Relaxed point defects in CdZnSi2As4 (I-4)

Each is one defect in a periodic cell, named by the atoms that it adds and removes. Nearby atoms may have rearranged, and its site needn't be the most stable one. Unless it was free, the lattice is the bulk crystal's, which may come from another functional.

Ga in place of one Si atom (As48Cd12GaSi23Zn12, charge +1), relaxed in r2SCAN:
96
Lattice="-8.6287 -8.6287 -5.4847 8.6287 -8.6287 -5.4847 5.7525 -5.7525 10.9695" pbc="T T T"
As 1.581 -15.759 -9.53
Zn 0 -14.375 -8.211
As 1.369 -18.582 -6.924
As -4.387 -12.785 -6.912
As 1.361 -12.786 -6.886
Cd 2.879 -14.403 -5.492
Si -0.036 -11.49 -5.485
Si 5.743 -11.504 -5.472
Cd -2.885 -8.638 -5.48
Cd 2.865 -8.637 -5.462
Cd 8.625 -8.638 -5.475
As 4.483 -18.67 -4.056
As 1.325 -15.947 -4.089
As 4.461 -12.894 -4.062
As -1.345 -12.827 -4.096
As -4.48 -10.124 -4.052
As 7.031 -10.134 -4.053
As 4.47 -7.122 -4.057
As 1.273 -10.135 -4.048
As -1.3 -7.124 -4.048
Zn 2.904 -17.277 -2.773
Zn 8.619 -11.518 -2.754
Ga 0.001 -14.394 -2.744
Si 5.755 -14.387 -2.73
Zn -2.874 -11.502 -2.748
Zn 2.881 -11.515 -2.721
Si -5.771 -8.64 -2.727
Si -0.012 -8.633 -2.737
Si 5.765 -8.616 -2.739
Zn 2.871 -5.76 -2.744
Zn -2.884 -5.74 -2.729
As 4.253 -21.423 -1.409
As 4.248 -15.671 -1.424
As 7.252 -13.094 -1.421
As 1.533 -13.049 -1.383
As -1.501 -9.917 -1.405
As 4.266 -9.912 -1.444
As -4.242 -7.365 -1.432
As 1.496 -7.352 -1.426
As 7.269 -7.348 -1.413
As -1.502 -4.168 -1.404
Si 2.878 -20.127 -0.001
Cd 5.752 -17.263 -0.002
Si 2.894 -14.355 -0.004
Si 8.627 -14.376 0.007
Cd 0.003 -11.512 0.028
Cd 5.753 -11.501 -0.001
Si 8.657 -8.658 -0.002
Si -2.88 -8.634 0.021
Si 2.881 -8.645 -0.012
Cd -0.003 -5.768 0.012
Cd 5.749 -5.764 -0.007
Si 2.866 -2.884 0.013
As 4.159 -18.757 1.43
As 7.346 -15.764 1.426
As 1.581 -15.737 1.4
As -1.597 -13.021 1.432
As 4.183 -12.997 1.443
As 9.906 -13.002 1.436
As 1.59 -9.982 1.447
As 7.335 -9.996 1.431
As -1.592 -7.262 1.437
As 4.168 -7.271 1.43
As 1.587 -4.269 1.427
Si 2.869 -17.25 2.731
Zn 0.003 -14.385 2.745
Zn 5.771 -14.377 2.742
Si 2.862 -11.515 2.744
Si 8.623 -11.495 2.745
Si 8.628 -17.258 2.767
Zn 11.488 -14.366 2.768
Si -2.867 -11.523 2.762
Zn -0.006 -8.619 2.766
Zn 5.748 -8.644 2.779
Si 2.884 -5.759 2.75
As 4.367 -15.941 4.032
As 10.124 -15.967 4.077
As 1.365 -12.793 4.073
As 7.138 -12.788 4.07
As -1.372 -10.229 4.068
As 4.354 -10.233 4.063
As 10.13 -10.207 4.058
As 7.074 -7.072 4.11
As 1.381 -7.037 4.073
As 4.388 -4.477 4.062
Si -0.008 -11.506 5.504
Si 5.736 -11.519 5.478
Cd 2.871 -8.632 5.498
Cd 8.617 -8.644 5.494
Si 5.73 -5.786 5.514
Cd 2.875 -2.894 5.481
As 1.275 -10.131 6.925
As 7.014 -10.144 6.92
As 4.429 -7.127 6.95
Si 5.739 -8.627 8.244
As 7.253 -7.343 9.544

Ga in place of one Si atom (As48Cd12GaSi23Zn12, atomic moments summing to 0.6 μB), relaxed in r2SCAN:
96
Lattice="-8.6287 -8.6287 -5.4847 8.6287 -8.6287 -5.4847 5.7525 -5.7525 10.9695" pbc="T T T"
As 1.585 -15.756 -9.534
Zn 0.001 -14.374 -8.211
As 1.373 -18.576 -6.931
As -4.382 -12.782 -6.921
As 1.368 -12.783 -6.891
Si 0.037 -17.282 -5.486
Cd -2.872 -14.382 -5.494
Cd 2.877 -14.404 -5.49
Si -0.035 -11.491 -5.489
Si 5.743 -11.508 -5.477
Cd -2.879 -8.639 -5.483
Cd 2.869 -8.638 -5.462
Cd 8.626 -8.636 -5.477
As 4.486 -18.66 -4.057
As 1.325 -15.941 -4.089
As 4.462 -12.888 -4.061
As -1.328 -12.832 -4.095
As -4.478 -10.129 -4.056
As 1.274 -10.139 -4.052
As 7.029 -10.135 -4.056
As -1.29 -7.129 -4.052
As 4.475 -7.124 -4.055
Zn 2.898 -17.274 -2.772
Zn -2.866 -11.506 -2.755
Zn 8.625 -11.518 -2.757
Ga 0.004 -14.394 -2.744
Si 5.751 -14.384 -2.734
Zn 2.881 -11.511 -2.72
Si -5.762 -8.638 -2.737
Si -0.005 -8.638 -2.738
Si 5.767 -8.619 -2.733
Zn 2.874 -5.76 -2.744
Zn -2.88 -5.749 -2.736
As 4.255 -21.417 -1.412
As -1.551 -15.699 -1.382
As 4.249 -15.667 -1.424
As 1.539 -13.055 -1.391
As 7.253 -13.095 -1.426
As -1.493 -9.924 -1.409
As 4.265 -9.909 -1.436
As -4.242 -7.362 -1.436
As 1.5 -7.352 -1.427
As 7.273 -7.35 -1.413
As -1.502 -4.169 -1.409
Si 2.879 -20.125 0.003
Cd 5.752 -17.257 -0.003
Si 8.631 -14.374 0.005
Si 2.894 -14.348 -0.004
Cd 0.016 -11.517 0.023
Cd 5.756 -11.5 0.003
Si -2.874 -8.637 0.007
Si 2.883 -8.638 -0.004
Cd -0.001 -5.769 0.008
Si 2.871 -2.883 0.005
As 4.16 -18.756 1.432
As 7.35 -15.757 1.425
As 1.591 -15.738 1.401
As -1.598 -13.023 1.425
As 4.181 -12.998 1.445
As 9.909 -13.001 1.436
As 1.596 -9.987 1.449
As 7.343 -9.996 1.43
As -1.596 -7.261 1.434
As 4.171 -7.262 1.426
As 1.595 -4.268 1.422
Si 2.873 -17.243 2.731
Zn 0.001 -14.386 2.737
Zn 5.77 -14.371 2.744
Si 2.87 -11.512 2.75
Si 8.629 -11.492 2.747
Si 2.888 -5.756 2.749
Si 8.625 -17.258 2.759
Zn 11.491 -14.369 2.767
Si -2.864 -11.522 2.751
Zn -0.004 -8.62 2.761
Zn 5.748 -8.637 2.776
As 4.377 -15.945 4.03
As 10.123 -15.971 4.072
As 1.369 -12.797 4.067
As 7.144 -12.787 4.07
As -1.373 -10.228 4.065
As 4.364 -10.232 4.065
As 10.134 -10.208 4.061
As 1.383 -7.034 4.07
As 4.389 -4.474 4.061
Si -0.003 -11.508 5.496
Si 5.746 -11.516 5.482
Cd 2.875 -8.633 5.496
Cd 8.616 -8.636 5.49
Si 5.733 -5.788 5.505
Cd 2.879 -2.889 5.48
As 1.276 -10.132 6.921
As 7.02 -10.14 6.921
As 4.437 -7.126 6.948
Si 5.74 -8.63 8.242
As 7.253 -7.344 9.543

In in place of one Si atom (As48Cd12InSi23Zn12, charge -1), relaxed in r2SCAN:
96
Lattice="-8.6287 -8.6287 -5.4847 8.6287 -8.6287 -5.4847 5.7525 -5.7525 10.9695" pbc="T T T"
As 1.571 -15.747 -9.542
Zn -0.006 -14.367 -8.21
As 1.363 -18.607 -6.973
As -4.405 -12.776 -6.962
As 1.355 -12.771 -6.897
Cd 2.887 -14.399 -5.534
Si -0.057 -11.463 -5.512
Si 5.728 -11.516 -5.48
Cd -2.885 -8.652 -5.495
Cd 8.615 -8.638 -5.476
Cd 2.859 -8.643 -5.438
As 1.408 -16.019 -4.171
As -1.412 -12.759 -4.169
As 4.491 -18.672 -4.058
As 4.447 -12.889 -4.064
As 1.258 -10.151 -4.051
As -4.506 -10.128 -4.077
As 7.015 -10.143 -4.059
As -1.291 -7.152 -4.065
As 4.476 -7.129 -4.046
Zn 2.906 -17.304 -2.766
Zn -2.904 -11.479 -2.757
Zn 8.618 -11.549 -2.788
Si -5.776 -8.64 -2.759
Zn -2.873 -5.767 -2.755
In -0.004 -14.388 -2.737
Si 5.732 -14.387 -2.736
Zn 2.911 -11.475 -2.721
Si -0.011 -8.652 -2.734
Si 5.778 -8.611 -2.724
Zn 2.852 -5.778 -2.741
As -4.238 -7.377 -1.467
As 4.243 -21.411 -1.407
As 4.235 -15.662 -1.421
As 7.241 -13.1 -1.431
As -1.501 -9.937 -1.407
As 4.274 -9.887 -1.426
As 1.491 -7.371 -1.423
As 7.288 -7.354 -1.413
As -1.519 -4.181 -1.407
As 1.626 -12.973 -1.316
Cd 5.733 -5.744 -0.057
Cd 5.733 -17.257 -0.007
Si 8.629 -14.368 0.003
Si 2.922 -14.324 0.03
Cd 5.754 -11.494 0.007
Si 8.68 -8.685 -0.028
Si -2.881 -8.646 -0.003
Si 2.873 -8.636 0.012
Cd -0.013 -5.786 -0.001
Si 2.86 -2.891 -0.016
Cd 0.006 -11.502 0.058
As 4.15 -18.754 1.436
As 7.344 -15.753 1.415
As 1.6 -15.73 1.401
As -1.612 -13.048 1.417
As 9.902 -12.996 1.44
As 7.346 -9.991 1.429
As -1.612 -7.266 1.436
As 4.168 -7.254 1.411
As 1.596 -4.29 1.402
As 4.199 -12.989 1.475
As 1.6 -9.984 1.476
Si 8.608 -17.26 2.749
Si 2.866 -17.228 2.727
Zn -0.015 -14.4 2.731
Zn 5.793 -14.349 2.747
Si -2.864 -11.538 2.742
Si 2.889 -5.759 2.746
Zn 11.462 -14.368 2.794
Si 2.864 -11.521 2.771
Si 8.628 -11.482 2.755
Zn 5.702 -8.656 2.758
Zn -0.009 -8.617 2.766
As 4.389 -15.924 3.994
As 10.093 -15.982 4.08
As 1.352 -12.813 4.063
As 7.158 -12.779 4.084
As -1.384 -10.233 4.063
As 4.351 -10.249 4.078
As 10.13 -10.205 4.073
As 1.378 -7.03 4.07
As 4.383 -4.481 4.065
As 6.991 -7.168 4.177
Si -0.007 -11.512 5.489
Si 5.746 -11.519 5.493
Si 11.494 -11.494 5.495
Cd 8.608 -8.651 5.534
Cd 2.872 -8.635 5.497
Si 5.693 -5.815 5.521
Cd 2.874 -2.888 5.473
As 7 -10.16 6.948
As 1.27 -10.137 6.919
As 4.399 -7.123 6.984
Si 5.72 -8.639 8.248
As 7.232 -7.35 9.544

In in place of one Si atom (As48Cd12InSi23Zn12, charge +1), relaxed in r2SCAN:
96
Lattice="-8.6287 -8.6287 -5.4847 8.6287 -8.6287 -5.4847 5.7525 -5.7525 10.9695" pbc="T T T"
As 1.567 -15.754 -9.529
Zn -0.004 -14.367 -8.208
As 1.371 -18.613 -6.958
As -4.394 -12.778 -6.934
As 1.348 -12.773 -6.891
Cd 2.903 -14.38 -5.538
Si -0.049 -11.452 -5.515
Si 5.744 -11.501 -5.471
Cd -2.889 -8.643 -5.492
Cd 2.861 -8.633 -5.443
As 1.418 -16.024 -4.181
As -1.437 -12.75 -4.187
As 4.487 -18.687 -4.057
As 4.468 -12.901 -4.07
As -4.494 -10.12 -4.064
As 7.042 -10.142 -4.053
As -1.306 -7.136 -4.052
As 4.48 -7.116 -4.058
As 1.274 -10.151 -4.048
Zn 2.924 -17.307 -2.767
Zn 8.624 -11.555 -2.773
Zn 2.867 -5.766 -2.752
In -0.002 -14.393 -2.738
Si 5.755 -14.39 -2.731
Zn -2.906 -11.475 -2.75
Zn 2.939 -11.481 -2.734
Si -5.782 -8.64 -2.743
Si -0.011 -8.641 -2.748
Si 5.781 -8.609 -2.748
Zn -2.885 -5.746 -2.735
As 4.253 -21.418 -1.408
As 4.247 -15.673 -1.431
As 7.255 -13.107 -1.419
As -1.5 -9.919 -1.412
As 4.291 -9.887 -1.437
As -4.233 -7.387 -1.445
As 1.491 -7.358 -1.436
As 7.287 -7.355 -1.417
As -1.513 -4.175 -1.403
As 1.636 -12.951 -1.313
Si 2.885 -20.12 0.003
Cd 5.751 -17.261 -0.007
Si 8.637 -14.379 0.013
Si 2.931 -14.346 0.018
Cd 5.758 -11.497 -0.005
Si 8.666 -8.695 -0.03
Si -2.878 -8.647 0.025
Si 2.875 -8.645 -0.019
Cd -0.01 -5.78 -0.001
Cd 5.725 -5.785 -0.047
Si 2.865 -2.887 0
Cd 0 -0.016 0.002
Cd -0.022 -11.499 0.056
As 4.162 -18.753 1.435
As 7.346 -15.764 1.42
As 1.597 -15.734 1.398
As -1.604 -13.047 1.434
As 9.911 -13.001 1.445
As 7.34 -9.996 1.429
As -1.595 -7.267 1.439
As 4.165 -7.274 1.417
As 1.596 -4.286 1.405
As 4.207 -12.988 1.46
As 1.601 -9.987 1.451
Si 2.876 -17.242 2.728
Zn 0.009 -14.399 2.738
Zn 5.805 -14.36 2.737
Si 8.625 -11.493 2.744
Si 2.883 -5.767 2.741
Si 8.62 -17.259 2.756
Zn 11.46 -14.362 2.808
Si -2.859 -11.534 2.757
Si 2.861 -11.526 2.751
Zn 5.701 -8.686 2.759
Zn -0.002 -8.621 2.761
As 4.371 -15.909 4.001
As 10.103 -15.981 4.092
As 1.351 -12.798 4.068
As 7.152 -12.78 4.083
As -1.37 -10.231 4.061
As 4.337 -10.245 4.078
As 10.131 -10.212 4.062
As 1.381 -7.036 4.068
As 4.386 -4.484 4.051
As 6.961 -7.171 4.182
Si -0.014 -11.51 5.505
Si 5.731 -11.526 5.481
Cd 8.63 -8.659 5.52
Cd 2.865 -8.633 5.504
Si 5.681 -5.799 5.54
Cd 2.875 -2.9 5.474
As 1.273 -10.137 6.926
As 6.998 -10.147 6.925
As 4.387 -7.131 6.984
Si 5.722 -8.632 8.247
As 7.25 -7.351 9.53

In in place of one Si atom (As48Cd12InSi23Zn12, atomic moments summing to 0.6 μB), relaxed in r2SCAN:
96
Lattice="-8.6287 -8.6287 -5.4847 8.6287 -8.6287 -5.4847 5.7525 -5.7525 10.9695" pbc="T T T"
As 1.569 -15.753 -9.533
Zn -0.004 -14.368 -8.209
As 1.37 -18.611 -6.964
As -4.393 -12.773 -6.942
As 1.35 -12.773 -6.893
Cd 2.896 -14.391 -5.539
Si -0.052 -11.455 -5.514
Si 5.737 -11.512 -5.472
Cd -2.886 -8.647 -5.493
Cd 2.864 -8.639 -5.44
As 1.412 -16.021 -4.176
As -1.426 -12.756 -4.181
As 4.485 -18.677 -4.058
As 4.46 -12.903 -4.067
As -4.496 -10.126 -4.069
As 7.034 -10.145 -4.056
As -1.299 -7.145 -4.053
As 4.479 -7.123 -4.052
As 1.272 -10.155 -4.048
Zn 2.913 -17.303 -2.763
Zn 8.625 -11.556 -2.777
Zn -2.906 -11.475 -2.754
Si -5.777 -8.641 -2.751
In -0.005 -14.395 -2.735
Si 5.749 -14.392 -2.732
Zn 2.935 -11.481 -2.73
Si -0.008 -8.649 -2.743
Si 5.78 -8.613 -2.739
Zn -2.882 -5.756 -2.746
Zn 2.865 -5.769 -2.745
As -4.235 -7.382 -1.455
As 4.249 -21.415 -1.407
As 4.24 -15.664 -1.426
As 7.252 -13.107 -1.423
As -1.497 -9.929 -1.41
As 4.285 -9.887 -1.429
As 1.493 -7.365 -1.429
As 7.288 -7.357 -1.415
As -1.517 -4.176 -1.406
As 1.635 -12.962 -1.316
Si 2.879 -20.121 0.009
Cd 5.746 -17.26 -0.01
Si 8.636 -14.378 0.01
Si 2.927 -14.335 0.027
Cd 5.761 -11.496 0.001
Si 8.672 -8.693 -0.028
Si -2.88 -8.65 0.009
Si 2.878 -8.641 -0.001
Cd -0.014 -5.786 -0.003
Cd 5.727 -5.771 -0.05
Si 2.864 -2.889 -0.005
Cd -0.004 -0.015 0.004
Cd -0.007 -11.501 0.057
As 4.16 -18.752 1.435
As 7.347 -15.762 1.417
As 1.597 -15.732 1.402
As -1.608 -13.047 1.429
As 9.911 -13.001 1.441
As 7.346 -9.998 1.432
As -1.604 -7.27 1.435
As 4.17 -7.265 1.419
As 1.595 -4.288 1.4
As 4.209 -12.989 1.467
As 1.6 -9.988 1.461
Si 2.874 -17.235 2.725
Zn -0.003 -14.398 2.736
Zn 5.805 -14.356 2.74
Si -2.863 -11.534 2.749
Si 8.628 -11.493 2.749
Si 2.885 -5.763 2.742
Si 8.615 -17.261 2.754
Zn 11.46 -14.366 2.808
Si 2.865 -11.525 2.758
Zn 5.702 -8.68 2.763
Zn -0.004 -8.62 2.762
As 4.379 -15.916 4
As 10.101 -15.986 4.088
As 1.353 -12.803 4.065
As 7.154 -12.78 4.086
As 4.344 -10.251 4.082
As -1.375 -10.232 4.06
As 10.13 -10.211 4.068
As 1.381 -7.034 4.067
As 4.387 -4.486 4.054
As 6.969 -7.171 4.182
Si -0.013 -11.513 5.497
Si 5.739 -11.526 5.492
Cd 8.624 -8.656 5.525
Cd 2.867 -8.635 5.503
Si 5.684 -5.806 5.536
Cd 2.876 -2.895 5.472
As 7.003 -10.15 6.934
As 1.268 -10.139 6.922
As 4.389 -7.129 6.985
Si 5.721 -8.636 8.246
As 7.243 -7.355 9.535

Cu in place of one Zn atom (As24Cd6CuSi12Zn5, charge +1), relaxed in r2SCAN:
48
Lattice="2.8762 -8.6287 -5.4847 2.8762 8.6287 -5.4847 8.6287 -2.8762 5.4847" pbc="T T T"
Zn 5.739 -2.885 -8.244
Si 8.612 0.004 -8.236
Cu 5.751 2.859 -8.229
As 4.421 1.31 -6.996
As 4.385 -4.474 -6.922
As 7.104 -1.288 -6.939
Si 5.739 -5.776 -5.477
Cd 8.609 -2.89 -5.508
Si 5.736 -0.008 -5.487
Si 11.498 -0.008 -5.474
Cd 2.893 2.846 -5.512
Cd 8.579 2.86 -5.526
Si 5.753 5.74 -5.463
As 7.037 -4.383 -4.07
As 12.795 -4.374 -4.071
As 4.44 -1.395 -4.081
As 10.194 -1.394 -4.08
As 7.024 1.37 -4.067
As 4.453 4.361 -4.067
As 4.425 -7.102 -4.037
Zn 8.625 -5.769 -2.765
Zn 2.881 -0.002 -2.756
Zn 8.628 -0.005 -2.758
Si 5.741 -2.898 -2.733
Si 11.499 -2.883 -2.731
Si 5.736 2.865 -2.741
Si 11.491 2.855 -2.725
As 9.996 -9.916 -1.452
As 4.158 -4.185 -1.51
As 7.247 -7.338 -1.443
As 9.98 -4.177 -1.438
As 1.52 -1.596 -1.439
As 7.265 -1.607 -1.448
As 4.243 1.576 -1.432
As 9.983 1.575 -1.429
As 7.255 4.153 -1.448
Cd 11.501 -11.484 0.001
Cd 11.476 -5.802 0.004
Si 8.623 -2.89 0.015
Cd 5.757 -0.012 -0.015
Si 8.616 2.876 0.007
As 7.313 -4.275 1.396
As 4.163 -1.491 1.423
As 9.922 -1.508 1.418
As 7.339 1.488 1.411
As 9.94 -7.307 1.474
Zn 5.748 -2.878 2.735
Si 8.63 -0.001 2.737

Cu in place of one Zn atom (As24Cd6CuSi12Zn5, atomic moments summing to 0.6 μB), relaxed in r2SCAN:
48
Lattice="2.8762 -8.6287 -5.4847 2.8762 8.6287 -5.4847 8.6287 -2.8762 5.4847" pbc="T T T"
Zn 5.746 -2.878 -8.239
As 4.392 1.312 -6.996
As 4.381 -4.476 -6.913
As 7.127 -1.289 -6.931
Cd 2.885 -8.599 -5.451
Si 5.744 -5.769 -5.479
Cd 2.869 -2.92 -5.458
Cd 8.618 -2.88 -5.498
Si 5.747 0.014 -5.537
Si 11.511 -0.003 -5.467
Cd 2.898 2.858 -5.51
As 7.04 -4.379 -4.064
As 12.785 -4.379 -4.067
As 4.459 -1.362 -4.091
As 10.201 -1.386 -4.066
As 7.021 1.374 -4.073
As 4.462 4.383 -4.076
As 4.457 -7.092 -3.997
Si 5.757 -8.64 -2.764
Cu 2.881 -5.753 -2.75
Si 5.755 -2.872 -2.762
Zn 2.885 0.003 -2.754
Zn 8.628 0.008 -2.757
Si 5.74 2.877 -2.759
Zn 8.616 -5.757 -2.741
Si 11.496 -2.889 -2.749
Si 11.487 2.885 -2.74
As 4.198 -4.17 -1.513
As 10.008 -9.908 -1.427
As 7.248 -7.349 -1.419
As 10.002 -4.182 -1.416
As 1.489 -1.568 -1.43
As 7.253 -1.588 -1.44
As 4.249 1.59 -1.428
As 9.995 1.588 -1.424
As 7.249 4.158 -1.439
Cd 5.714 -5.746 -0.035
Si 2.871 -2.878 -0.032
Si 8.627 -2.878 -0.017
Cd 5.757 0.001 -0.002
Si 8.618 2.876 -0.01
As 7.326 -4.243 1.398
As 4.161 -1.51 1.407
As 9.917 -1.508 1.416
As 7.337 1.507 1.428
As 9.923 -7.281 1.503
Zn 5.749 -2.869 2.74
Si 8.631 0.001 2.728

Cu in place of one Zn atom (As48Cd12CuSi24Zn11, charge -1), relaxed in r2SCAN:
96
Lattice="-8.6287 -8.6287 -5.4847 8.6287 -8.6287 -5.4847 5.7525 -5.7525 10.9695" pbc="T T T"
Cd 0.021 -17.231 -10.934
As 1.558 -15.708 -9.491
Cu 0.003 -14.382 -8.229
As 1.329 -12.826 -6.967
As 1.378 -18.532 -6.91
As -4.367 -12.787 -6.909
Cd -2.845 -14.409 -5.521
Cd 2.847 -14.359 -5.518
Si -5.746 -11.503 -5.49
Si 0.022 -11.52 -5.507
Si 5.751 -11.498 -5.48
Cd -2.875 -8.64 -5.492
Cd 2.885 -8.633 -5.473
As 4.467 -18.631 -4.056
As 1.279 -15.883 -4.07
As -1.281 -12.879 -4.074
As 4.462 -12.884 -4.067
As -4.472 -10.132 -4.057
As 1.275 -10.132 -4.061
As 7.03 -10.122 -4.058
As -1.289 -7.125 -4.058
As 4.476 -7.127 -4.058
Si -0.001 -14.38 -2.754
Zn -2.872 -11.51 -2.754
Si -5.767 -8.611 -2.763
Zn 2.864 -17.252 -2.744
Si 5.746 -14.379 -2.74
Zn 2.871 -11.503 -2.746
Zn 8.624 -11.491 -2.739
Si 0.001 -8.626 -2.741
Si 5.77 -8.61 -2.718
Zn 2.886 -5.751 -2.739
Zn -2.892 -5.749 -2.741
As 7.305 -7.308 -1.485
As 4.253 -21.414 -1.411
As -1.499 -15.665 -1.429
As 4.258 -15.674 -1.419
As 1.5 -13.1 -1.432
As 7.255 -13.099 -1.43
As -1.501 -9.914 -1.426
As 4.252 -9.914 -1.43
As -4.259 -7.349 -1.426
As 1.502 -7.343 -1.426
As -1.503 -4.159 -1.425
Si 2.89 -20.11 0.021
Cd 0.007 -17.259 -0.004
Cd 5.728 -17.291 0.033
Si 2.872 -14.386 -0.003
Si 8.625 -14.384 0.004
Cd 0.001 -11.51 -0.001
Cd 5.754 -11.503 -0.001
Cd 11.498 -11.5 -0.004
Si -2.881 -8.628 -0.001
Si 2.879 -8.631 -0.002
Si 8.606 -8.611 -0.02
Cd -0.001 -5.753 0.002
As 1.59 -15.753 1.43
As 7.345 -15.762 1.424
As -1.599 -13.004 1.429
As 4.158 -13.008 1.421
As 9.909 -13.006 1.427
As 1.592 -10.001 1.427
As 7.346 -9.999 1.422
As -1.597 -7.255 1.428
As 4.161 -7.247 1.416
As 1.591 -4.243 1.426
As 4.195 -18.81 1.482
Si 2.892 -17.274 2.721
Zn -0.003 -14.378 2.749
Zn 5.749 -14.39 2.743
Si 2.876 -11.508 2.743
Si 8.624 -11.501 2.745
Zn 5.747 -8.627 2.737
Si 2.877 -5.749 2.739
Si 8.612 -17.268 2.768
Zn 11.506 -14.371 2.756
Si -2.878 -11.501 2.757
Zn -0.006 -8.628 2.752
As 4.376 -15.982 4.056
As 10.132 -15.974 4.056
As 1.377 -12.786 4.063
As 7.13 -12.796 4.061
As -1.372 -10.223 4.068
As 4.377 -10.221 4.057
As 10.131 -10.228 4.056
As 1.381 -7.034 4.06
As 4.377 -4.467 4.057
Si -0.014 -11.526 5.504
Si 5.753 -11.507 5.485
Cd 2.869 -8.637 5.494
Si 5.753 -5.752 5.484
As 1.27 -10.127 6.911
As 7.035 -10.13 6.911
As 4.466 -7.124 6.912
Si 5.753 -8.625 8.233
As 7.246 -7.339 9.551

Ag in place of one Cd atom (AgAs24Cd5Si12Zn6, charge +1, atomic moments summing to 1.1 μB), relaxed in r2SCAN:
48
Lattice="2.8762 -8.6287 -5.4847 2.8762 8.6287 -5.4847 8.6287 -2.8762 5.4847" pbc="T T T"
Zn 5.752 -2.837 -8.273
As 4.395 -4.434 -6.938
As 7.109 -1.278 -6.926
As 4.382 1.281 -6.93
Si 5.772 -5.728 -5.503
Cd 8.626 -2.875 -5.511
Si 5.735 -0.001 -5.48
Si 11.487 0.015 -5.444
Si 5.766 5.73 -5.438
As 4.456 -7.15 -4.172
As 12.798 -4.351 -4.151
As 7.049 -4.365 -4.059
As 10.195 -1.38 -4.063
As 7.04 1.373 -4.07
As 4.455 4.361 -4.053
As 4.45 -1.38 -4.049
Si 5.737 -8.629 -2.762
Zn 2.888 -5.796 -2.781
Zn 8.639 -5.745 -2.753
Si 11.51 -2.878 -2.769
Si 5.754 -2.873 -2.737
Zn 2.852 -0.009 -2.726
Zn 8.615 -0.002 -2.747
Si 5.75 2.861 -2.747
Si 11.503 2.885 -2.706
Zn 8.656 5.734 -2.71
As 7.27 -7.345 -1.458
As 4.23 -4.169 -1.458
As 10.009 -9.923 -1.371
As 10.011 -4.161 -1.445
As 1.509 -1.583 -1.362
As 7.261 -1.595 -1.424
As 4.245 1.587 -1.44
As 9.995 1.575 -1.434
As 7.252 4.142 -1.431
Cd 5.755 -5.755 -0.001
Cd 11.504 -5.753 -0.004
Si 8.641 -2.878 0.001
Cd 5.744 -0.007 -0.011
Cd 11.506 -0.009 -0.009
Si 8.617 2.842 0.003
Ag 11.499 5.742 -0.006
As 9.927 -7.24 1.444
As 7.352 -4.253 1.422
As 4.188 -1.503 1.45
As 9.925 -1.502 1.434
As 7.325 1.477 1.435
Si 8.64 -0.011 2.767

Ag in place of one Cd atom (AgAs48Cd11Si24Zn12, charge -1), relaxed in r2SCAN:
96
Lattice="-8.6287 -8.6287 -5.4847 8.6287 -8.6287 -5.4847 5.7525 -5.7525 10.9695" pbc="T T T"
As 1.558 -15.797 -9.595
Zn 0.021 -14.411 -8.259
As 1.378 -18.539 -6.919
As -4.374 -12.793 -6.909
As 1.371 -12.792 -6.92
Cd 2.873 -20.125 -5.486
Cd 2.876 -14.385 -5.494
Si 0.001 -11.506 -5.49
Si 5.764 -11.489 -5.466
Cd -2.89 -8.632 -5.486
Cd 2.888 -8.632 -5.487
As 4.473 -18.627 -4.059
As 1.276 -15.881 -4.064
As -1.29 -12.875 -4.06
As 4.461 -12.879 -4.065
As -4.485 -10.129 -4.06
As 1.28 -10.128 -4.061
As 7.066 -10.091 -4.105
As -1.291 -7.125 -4.063
As 4.478 -7.128 -4.062
Zn 8.605 -11.475 -2.769
Si 5.767 -8.65 -2.763
Si -5.77 -8.602 -2.761
Zn 2.882 -5.757 -2.753
Zn 2.869 -17.258 -2.746
Si -0.004 -14.379 -2.742
Si 5.747 -14.375 -2.742
Zn -2.89 -11.495 -2.744
Zn 2.875 -11.502 -2.738
Si -0.004 -8.624 -2.742
Zn -2.879 -5.739 -2.734
As 4.294 -21.452 -1.379
As -1.501 -15.665 -1.422
As 4.253 -15.668 -1.425
As 1.498 -13.098 -1.425
As 7.258 -13.094 -1.436
As -1.5 -9.911 -1.424
As 4.251 -9.907 -1.426
As -4.249 -7.345 -1.434
As 1.498 -7.341 -1.428
As 7.251 -7.349 -1.439
As -1.5 -4.149 -1.424
Cd 5.753 -17.271 0.001
Si 2.873 -14.386 0.001
Si 8.626 -14.376 0
Cd -0.01 -11.511 0.009
Cd 5.751 -11.508 -0.009
Si -2.879 -8.62 0
Si 2.871 -8.63 -0.001
Si 8.626 -8.628 -0.012
Cd 5.756 -5.763 -0.01
Cd -0.002 -5.742 0
Si 2.863 -2.862 -0.023
Ag 0 -0.007 -0.002
As 4.155 -18.771 1.423
As 1.589 -15.754 1.431
As 7.345 -15.758 1.424
As -1.603 -13.002 1.434
As 4.153 -13.004 1.424
As 9.913 -13.007 1.428
As 1.586 -9.999 1.429
As 7.341 -10 1.421
As 4.151 -7.252 1.425
As -1.594 -7.249 1.428
As 1.593 -4.238 1.424
Si 2.876 -17.266 2.738
Si 8.635 -17.255 2.75
Zn 5.747 -14.382 2.741
Si 2.867 -11.506 2.749
Si 8.63 -11.499 2.74
Zn 5.746 -8.626 2.743
Si 2.87 -5.742 2.74
Zn -0.031 -14.402 2.76
Zn 11.529 -14.353 2.768
Si -2.901 -11.516 2.765
Zn -0.009 -8.626 2.753
As 4.372 -15.976 4.056
As 10.141 -15.974 4.055
As 1.364 -12.789 4.056
As 7.13 -12.792 4.055
As -1.374 -10.23 4.057
As 4.374 -10.223 4.058
As 10.125 -10.219 4.06
As 1.38 -7.033 4.062
As 4.376 -4.469 4.06
Si -0.014 -11.517 5.503
Si 5.754 -11.507 5.483
Si 11.517 -11.519 5.463
Cd 2.883 -8.623 5.496
Cd 8.625 -8.635 5.492
Si 5.75 -5.751 5.492
As 1.281 -10.126 6.906
As 7.027 -10.133 6.914
As 4.472 -7.125 6.918
Si 5.773 -8.611 8.25
As 7.216 -7.312 9.583
